Relaxed structures: I4/mmm Sr4P2O(001) on Fm-3m BaSe(100)

1 cell of Sr4P2O(001) on 1 of BaSe(100), with [100] along [011]; the film is strained by −2.6% and −2.6% in the plane and +1.5% along its normal. The learned potential PET-MAD placed the film on the substrate, for up to three pairs of terminations. DFT then relaxed up to 6 Å on each side of the interface, with the rest of the substrate held and the rest of the film rigid, and the same atoms of each slab alone.

The interface (6 Ba, 3 O, 6 P, 6 Se and 12 Sr atoms), relaxed in r2SCAN+rVV10:
33
Lattice="4.6734 0 0 0 4.6734 0 0 0 56" pbc="T T F"
Se 0.002 0.005 7.401
Ba 2.339 2.341 7.423
Ba 0.003 0.005 10.653
Se 2.338 2.343 10.659
Se 0 0 13.974
Ba 2.337 2.337 13.974
Ba 0 0 17.278
Se 2.337 2.337 17.278
Ba 2.336 2.334 20.564
Se 4.673 4.671 20.609
Se 2.335 2.331 23.832
Ba 4.672 4.668 23.95
Sr 2.335 2.329 26.845
P 4.672 4.665 27.384
O 2.335 2.328 29.576
Sr 4.672 2.328 29.599
Sr 2.335 4.665 29.596
P 4.671 4.665 31.804
Sr 2.335 2.328 32.435
Sr 4.672 4.665 34.857
P 2.335 2.329 35.489
Sr 4.671 2.328 37.691
Sr 2.336 4.665 37.692
O 4.672 4.665 37.692
P 2.335 2.328 39.893
Sr 4.672 4.665 40.525
Sr 2.335 2.328 42.947
P 4.671 4.665 43.578
Sr 4.67 2.331 45.843
Sr 2.327 4.665 45.839
O 2.334 2.326 46.013
P 4.667 4.66 48.017
Sr 2.333 2.337 48.603

The strained slab of I4/mmm Sr4P2O(001) alone (3 O, 6 P and 12 Sr atoms), relaxed in r2SCAN+rVV10:
21
Lattice="4.6734 0 0 0 4.6734 0 0 0 35.84" pbc="T T F"
Sr 2.335 2.325 7.042
P 4.671 4.66 7.61
O 2.335 2.324 9.586
Sr 4.671 2.323 9.773
Sr 2.334 4.66 9.775
P 4.671 4.66 12.032
Sr 2.335 2.323 12.664
Sr 4.672 4.66 15.085
P 2.335 2.324 15.717
Sr 4.671 2.323 17.918
Sr 2.336 4.66 17.92
O 4.672 4.66 17.919
P 2.335 2.323 20.121
Sr 4.672 4.66 20.753
Sr 2.335 2.323 23.174
P 4.671 4.66 23.806
Sr 4.67 2.326 26.071
Sr 2.327 4.66 26.067
O 2.334 2.321 26.241
P 4.667 4.656 28.245
Sr 2.333 2.333 28.831
